Relaxed surfaces of SiAs4Se8 (F-43m)

Miller indices refer to the conventional cell with roughly a = 11.1 Å. A slab's termination, or an adsorbate's site, needn't be the most stable one. Unless it was free, the lattice is the bulk crystal's, which may come from another functional.

A (100) slab (8 As, 16 Se and 2 Si atoms), relaxed in r2SCAN+rVV10:
26
Lattice="7.5972 0 0 0 7.5972 0 0 0 21.8799" pbc="T T F"
Se 1.8 0 6.714
Se 5.797 0 6.714
Se 1.916 3.799 6.89
Se 5.681 3.799 6.89
As 3.799 1.938 6.962
As 3.799 5.659 6.962
Si 0 0 8.106
As 1.957 3.799 9.328
As 5.64 3.799 9.328
Se 3.799 1.906 9.373
Se 3.799 5.691 9.373
Se 0 1.797 9.543
Se 0 5.801 9.543
Se 2.002 3.799 12.337
Se 5.595 3.799 12.337
Se 1.892 0 12.507
Se 5.705 0 12.507
As 0 1.841 12.552
As 0 5.756 12.552
Si 3.799 3.799 13.774
As 1.86 0 14.918
As 5.737 0 14.918
Se 0 1.882 14.99
Se 0 5.715 14.99
Se 3.799 1.998 15.166
Se 3.799 5.599 15.166

A (210) slab (20 As, 40 Se and 5 Si atoms), relaxed in r2SCAN+rVV10 with the first 25 atoms held:
65
Lattice="10.7441 0 0 -5.372 12.0123 0 0 0 27.0087" pbc="T T F"
Se 4.077 0.665 11.681
As 6.606 0.747 11.654
Se 9.44 0.653 11.685
Se 1.295 6.628 11.767
Se 6.676 6.624 11.755
As -1.234 6.655 11.849
As 4.138 2.954 12.757
Se 6.667 2.982 12.839
Se 1.304 2.986 12.851
Se -1.295 8.945 12.925
Se 4.068 8.957 12.921
As 1.234 8.863 12.952
Si 5.372 7.207 13.504
Se -1.295 5.47 14.083
Se 4.068 5.458 14.087
As 1.234 5.552 14.056
Se -4.077 11.433 14.169
Se 1.304 11.429 14.157
As 4.138 11.46 14.251
As -1.234 7.759 15.16
Se 1.295 7.786 15.242
Se 4.068 1.749 15.324
Se 9.449 1.737 15.328
Se 6.676 7.79 15.254
As 1.234 1.656 15.355
Se 1.155 8.731 6.706
Se -3.772 8.791 6.759
As 3.56 8.884 6.978
As -3.649 10.928 7.836
Se 3.87 11.097 7.858
Se -1.193 11.283 7.853
Si -0.009 9.454 8.528
As 7.005 7.81 8.999
Se -1.202 7.58 9.105
Se 3.914 7.771 9.106
Se 1.291 1.748 9.289
Se 6.776 1.76 9.396
As 3.798 1.917 9.559
Se -3.932 9.976 10.084
As 3.94 10.03 10.078
Se 1.254 10.128 10.335
Se -1.258 4.157 10.354
As 6.882 3.91 10.538
Se 3.997 4.129 10.537
Si 0.011 2.394 11.074
Si 5.383 0.008 15.934
Se 3.997 10.286 16.471
As -3.862 10.505 16.47
Se 1.254 4.287 16.674
Se -1.258 10.258 16.655
As 3.94 4.384 16.93
Se 6.812 4.438 16.924
As 9.17 0.485 17.45
Se 1.404 0.642 17.613
Se 6.663 0.655 17.72
Se 3.914 6.644 17.902
Se -1.202 6.835 17.904
As 7.005 6.604 18.009
Si -0.009 4.96 18.481
Se -1.193 3.132 19.155
Se 3.87 3.318 19.151
As 7.095 3.487 19.172
As 3.56 5.531 20.031
Se 6.972 5.623 20.25
Se 1.155 5.684 20.303

A (311) slab (16 As, 32 Se and 4 Si atoms), relaxed in r2SCAN+rVV10 with the first 18 atoms held:
52
Lattice="7.5972 0 0 -3.7986 12.5986 0 0 0 27.4916" pbc="T T F"
As 0 11.267 11.678
Se 3.799 6.839 12.396
Se 0 6.954 12.44
Se 1.844 0.556 12.49
Se 5.753 0.556 12.49
As -1.745 8.636 13.166
As 1.745 8.636 13.166
As 3.799 2.384 13.429
Si 0 0 13.67
Se 0 10.267 14.002
Se 1.967 3.988 14.118
Se 5.63 3.988 14.118
Se 3.799 10.375 14.063
As 3.799 5.541 14.917
Se 0 1.112 15.635
Se 3.799 1.227 15.68
Se -1.844 7.428 15.73
Se 1.844 7.428 15.73
As 0 1.365 7.037
Se 1.853 2.826 7.616
Se 5.745 2.826 7.616
As 0 4.561 8.715
Se 0 0.046 9.09
Se 2.007 6.372 9.085
Se 5.591 6.372 9.085
Se 3.799 0.032 9.204
As 1.909 1.684 9.903
As 5.688 1.684 9.903
As 0 8.012 10.207
Si 3.799 5.765 10.356
Se 0 3.538 10.817
Se 3.799 3.494 10.771
Se -1.854 9.704 10.872
Se 1.854 9.704 10.872
As 2.01 2.958 16.437
As 5.587 2.958 16.437
As 3.799 9.198 16.672
Si 0 6.852 16.989
Se 3.799 4.575 17.266
Se 0 4.648 17.483
Se -1.921 10.85 17.486
Se 1.921 10.85 17.486
As 3.799 12.509 18.346
Se 3.799 8.053 18.919
Se 0 7.898 19.007
Se 1.915 1.838 19.164
Se 5.682 1.838 19.164
Si 3.799 0.789 19.548
As -1.99 9.74 19.645
As 1.99 9.74 19.645
Se 3.799 11.42 20.554
Se 0 11.543 20.714

A (111) slab (8 As, 16 Se and 2 Si atoms), relaxed in r2SCAN+rVV10 with the first 10 atoms held:
26
Lattice="7.5972 0 0 -3.7986 6.5794 0 0 0 25.342" pbc="T T F"
Se 0 4.386 11.33
Se 1.844 1.065 11.436
Se 5.753 1.065 11.436
Se 3.799 4.45 11.436
Si 0 0 12.189
As 3.799 2.193 13.153
Se 0 0 14.447
Se 3.799 0.079 14.543
Se 1.967 3.25 14.543
Se 5.63 3.25 14.543
As 0 4.386 7.05
Se 3.799 2.193 8.287
Se 0 2.269 8.26
Se -1.834 5.445 8.26
Se 1.834 5.445 8.26
As -1.835 3.327 9.795
As 1.835 3.327 9.795
As 0 6.505 9.795
As 2.04 1.178 16.056
As 5.557 1.178 16.056
As 3.799 4.224 16.056
Se 3.799 2.193 17.579
Si 0 4.386 17.677
Se 0 2.207 17.839
Se -1.887 5.476 17.839
Se 1.887 5.476 17.839

A (100) slab (12 As, 24 Se and 3 Si atoms), relaxed in r2SCAN+rVV10 with the first 13 atoms held:
39
Lattice="7.5972 0 0 0 7.5972 0 0 0 27.252" pbc="T T F"
Se 1.831 0 12.331
Se 5.766 0 12.331
Se 1.955 3.799 12.322
Se 5.643 3.799 12.322
As 0 1.745 12.392
As 0 5.852 12.392
Si 3.799 3.799 13.626
As 1.745 0 14.86
As 5.852 0 14.86
Se 0 1.831 14.921
Se 3.799 1.955 14.93
Se 3.799 5.643 14.93
Se 0 5.766 14.921
Se 1.805 0 6.689
Se 5.792 0 6.689
As 3.799 1.954 6.948
Se 1.924 3.799 6.881
Se 5.673 3.799 6.881
As 3.799 5.643 6.948
Si 0 0 8.058
As 1.973 3.799 9.341
As 5.624 3.799 9.341
Se 3.799 1.907 9.368
Se 3.799 5.691 9.368
Se 0 1.811 9.488
Se 0 5.786 9.488
Se 1.811 0 17.764
Se 5.786 0 17.764
As 3.799 1.973 17.911
Se 1.907 3.799 17.884
Se 5.691 3.799 17.884
As 3.799 5.624 17.911
Si 0 0 19.194
As 1.954 3.799 20.304
As 5.643 3.799 20.304
Se 3.799 1.924 20.371
Se 3.799 5.673 20.371
Se 0 1.805 20.563
Se 0 5.792 20.563

A (100) slab (8 As, 16 Se and 2 Si atoms), relaxed in RPBE:
26
Lattice="7.961 0 0 0 7.961 0 0 0 22.2178" pbc="T T F"
Se 1.89 0 6.928
Se 6.071 0 6.928
Se 2.13 3.98 6.99
Se 5.831 3.98 6.99
As 3.98 2.076 7.116
As 3.98 5.885 7.116
Si 0 0 8.27
As 2.092 3.98 9.516
As 5.869 3.98 9.516
Se 3.98 2.114 9.569
Se 3.98 5.847 9.569
Se 0 1.908 9.668
Se 0 6.053 9.668
Se 2.073 3.98 12.55
Se 5.888 3.98 12.55
Se 1.866 0 12.649
Se 6.095 0 12.649
As 0 1.889 12.702
As 0 6.072 12.702
Si 3.98 3.98 13.948
As 1.904 0 15.102
As 6.057 0 15.102
Se 0 1.85 15.228
Se 0 6.111 15.228
Se 3.98 2.091 15.29
Se 3.98 5.87 15.29

A (100) slab with H added as an adsorbate (8 As, 1 H, 16 Se and 2 Si atoms), relaxed in RPBE with the first 13 atoms held:
27
Lattice="7.961 0 0 0 7.961 0 0 0 22.2178" pbc="T T F"
Se 1.89 0 5.678
Se 6.071 0 5.678
Se 2.13 3.98 5.74
Se 5.831 3.98 5.74
As 3.98 2.076 5.866
As 3.98 5.885 5.866
Si 0 0 7.02
Se 3.98 2.114 8.319
As 2.092 3.98 8.266
As 5.869 3.98 8.266
Se 3.98 5.847 8.319
Se 0 1.908 8.418
Se 0 6.053 8.418
Se 2.062 4.097 11.257
Se 5.898 4.093 11.257
As 0.002 6.056 11.28
Se 1.876 0.061 11.413
Se 6.083 0.059 11.42
As 7.959 1.876 11.428
Si 3.98 4.277 12.584
Se 3.982 2.281 13.92
Se 0.003 6.09 13.938
As 1.793 7.908 13.861
As 6.174 7.906 13.867
Se 0.003 1.867 13.968
Se 3.981 6.018 14.049
H 3.952 2.974 15.234

A (100) slab with H added as an adsorbate (8 As, 1 H, 16 Se and 2 Si atoms), relaxed in RPBE with the first 13 atoms held:
27
Lattice="7.961 0 0 0 7.961 0 0 0 22.2178" pbc="T T F"
Se 1.89 0 5.678
Se 6.071 0 5.678
Se 2.13 3.98 5.74
Se 5.831 3.98 5.74
As 3.98 2.076 5.866
As 3.98 5.885 5.866
Si 0 0 7.02
Se 3.98 2.114 8.319
As 2.092 3.98 8.266
As 5.869 3.98 8.266
Se 3.98 5.847 8.319
Se 0 1.908 8.418
Se 0 6.053 8.418
As 0.022 1.856 11.226
Se 2.054 3.87 11.266
Se 5.875 3.87 11.287
Se 1.91 7.904 11.303
As 0.049 6.06 11.448
Se 6.14 7.881 11.486
Si 3.955 3.692 12.585
As 2.041 0.138 13.754
Se 0.165 1.837 13.943
As 6.413 7.951 13.936
Se 3.946 1.884 14.019
Se 0.062 6.036 13.969
Se 4.059 5.503 14.105
H 2.971 4.964 14.959

A (100) slab (8 As, 16 Se and 2 Si atoms), relaxed in RPBE with the first 13 atoms held:
26
Lattice="7.961 0 0 0 7.961 0 0 0 22.2178" pbc="T T F"
Se 1.89 0 5.678
Se 6.071 0 5.678
Se 2.13 3.98 5.74
Se 5.831 3.98 5.74
As 3.98 2.076 5.866
As 3.98 5.885 5.866
Si 0 0 7.02
Se 3.98 2.114 8.319
As 2.092 3.98 8.266
As 5.869 3.98 8.266
Se 3.98 5.847 8.319
Se 0 1.908 8.418
Se 0 6.053 8.418
Se 5.757 3.786 11.565
Se 2.183 4.215 11.558
Se 1.988 0.184 11.843
Se 5.953 7.816 11.841
As 7.435 1.88 11.868
As 0.504 6.127 11.866
Si 3.966 3.998 13.038
As 1.879 0.624 14.237
As 6.048 7.368 14.233
Se 7.826 2.064 14.275
Se 0.107 5.938 14.276
Se 3.735 2.264 14.56
Se 4.195 5.728 14.563

A (100) slab (8 As, 16 Se and 2 Si atoms), relaxed in r2SCAN:
26
Lattice="7.7748 0 0 0 7.7748 0 0 0 22.0386" pbc="T T F"
Se 1.858 0 6.907
Se 5.917 0 6.907
Se 2.039 3.887 6.985
Se 5.735 3.887 6.985
As 3.887 2.016 7.09
As 3.887 5.759 7.09
Si 0 0 8.229
Se 3.887 2.025 9.512
As 2.031 3.887 9.462
As 5.744 3.887 9.462
Se 3.887 5.75 9.512
Se 0 1.86 9.613
Se 0 5.914 9.613
Se 2.027 3.887 12.426
Se 5.748 3.887 12.426
Se 1.862 0 12.527
Se 5.913 0 12.527
As 0 1.856 12.577
As 0 5.918 12.577
Si 3.887 3.887 13.809
As 1.872 0 14.948
As 5.903 0 14.948
Se 0 1.848 15.054
Se 3.887 2.03 15.131
Se 3.887 5.745 15.131
Se 0 5.927 15.054

A (100) slab with CO added as an adsorbate (8 As, 1 C, 1 O, 16 Se and 2 Si atoms), relaxed in r2SCAN with the first 13 atoms held:
28
Lattice="7.7748 0 0 0 7.7748 0 0 0 22.0386" pbc="T T F"
Se 1.858 0 5.657
Se 5.917 0 5.657
Se 2.039 3.887 5.735
Se 5.735 3.887 5.735
As 3.887 2.016 5.84
As 3.887 5.759 5.84
Si 0 0 6.979
As 2.031 3.887 8.212
As 5.744 3.887 8.212
Se 3.887 2.025 8.262
Se 3.887 5.75 8.262
Se 0 1.86 8.363
Se 0 5.914 8.363
Se 2.093 3.771 11.283
Se 5.689 4.016 11.285
Se 5.833 0.126 11.506
As 0.415 1.843 11.535
As 7.363 5.942 11.54
Se 1.95 7.663 11.49
Si 3.891 3.891 12.699
As 5.903 0.551 13.886
Se 0.07 2.021 13.927
Se 7.724 5.768 13.932
As 1.895 7.232 13.869
Se 4.019 2.131 14.148
Se 3.763 5.65 14.152
C 6.271 2.188 16.983
O 6.231 3.159 17.552

A (100) slab (8 As, 16 Se and 2 Si atoms), relaxed in r2SCAN with the first 13 atoms held:
26
Lattice="7.7748 0 0 0 7.7748 0 0 0 22.0386" pbc="T T F"
Se 1.858 0 5.657
Se 5.917 0 5.657
Se 2.039 3.887 5.735
Se 5.735 3.887 5.735
As 3.887 2.016 5.84
As 3.887 5.759 5.84
Si 0 0 6.979
As 2.031 3.887 8.212
As 5.744 3.887 8.212
Se 3.887 2.025 8.262
Se 3.887 5.75 8.262
Se 0 1.86 8.363
Se 0 5.914 8.363
Se 2.095 3.768 11.284
Se 5.69 4.012 11.282
Se 5.832 0.12 11.489
As 0.422 1.844 11.535
As 7.365 5.938 11.536
Se 1.952 7.659 11.487
Si 3.893 3.89 12.7
As 5.895 0.551 13.868
Se 0.062 2.018 13.926
Se 7.724 5.764 13.926
As 1.892 7.228 13.866
Se 4.023 2.13 14.149
Se 3.765 5.65 14.149

A (100) slab (8 As, 16 Se and 2 Si atoms), relaxed in HSE06+D4 with the first 13 atoms held:
26
Lattice="7.7748 0 0 0 7.7748 0 0 0 22.0386" pbc="T T F"
Se 1.858 0 5.657
Se 5.917 0 5.657
Se 2.039 3.887 5.735
Se 5.735 3.887 5.735
As 3.887 2.016 5.84
As 3.887 5.759 5.84
Si 0 0 6.979
As 2.031 3.887 8.212
As 5.744 3.887 8.212
Se 3.887 2.025 8.262
Se 3.887 5.75 8.262
Se 0 1.86 8.363
Se 0 5.914 8.363
Se 2.05 3.776 11.143
Se 5.723 3.993 11.144
Se 5.879 0.113 11.258
Se 1.897 7.657 11.263
As 0.372 1.827 11.355
As 7.399 5.94 11.355
Si 3.886 3.885 12.491
As 5.885 0.536 13.639
As 1.886 7.236 13.642
Se 0.035 1.979 13.747
Se 7.731 5.796 13.748
Se 3.995 2.086 13.886
Se 3.773 5.682 13.888

A (100) slab with H added as an adsorbate (8 As, 1 H, 16 Se and 2 Si atoms), relaxed in r2SCAN+rVV10 with the first 13 atoms held:
27
Lattice="7.7152 0 0 0 7.7152 0 0 0 21.9893" pbc="T T F"
Se 1.846 0 5.637
Se 5.869 0 5.637
Se 2.003 3.858 5.733
Se 5.712 3.858 5.733
As 3.858 1.998 5.837
As 3.858 5.718 5.837
Si 0 0 6.965
As 2.013 3.858 8.208
As 5.702 3.858 8.208
Se 3.858 1.987 8.261
Se 3.858 5.729 8.261
Se 0 1.846 8.358
Se 0 5.869 8.358
Se 5.755 3.784 11.134
As 0.209 1.715 11.188
Se 2.037 3.74 11.154
Se 5.863 7.708 11.216
As 7.69 5.947 11.369
Se 1.85 7.642 11.395
Si 3.933 3.652 12.406
As 5.662 0.272 13.637
Se 7.599 1.795 13.897
Se 3.905 1.93 13.913
Se 3.755 5.435 13.87
Se 7.683 5.752 13.868
As 1.391 7.625 14.182
H 5.068 5.109 14.464
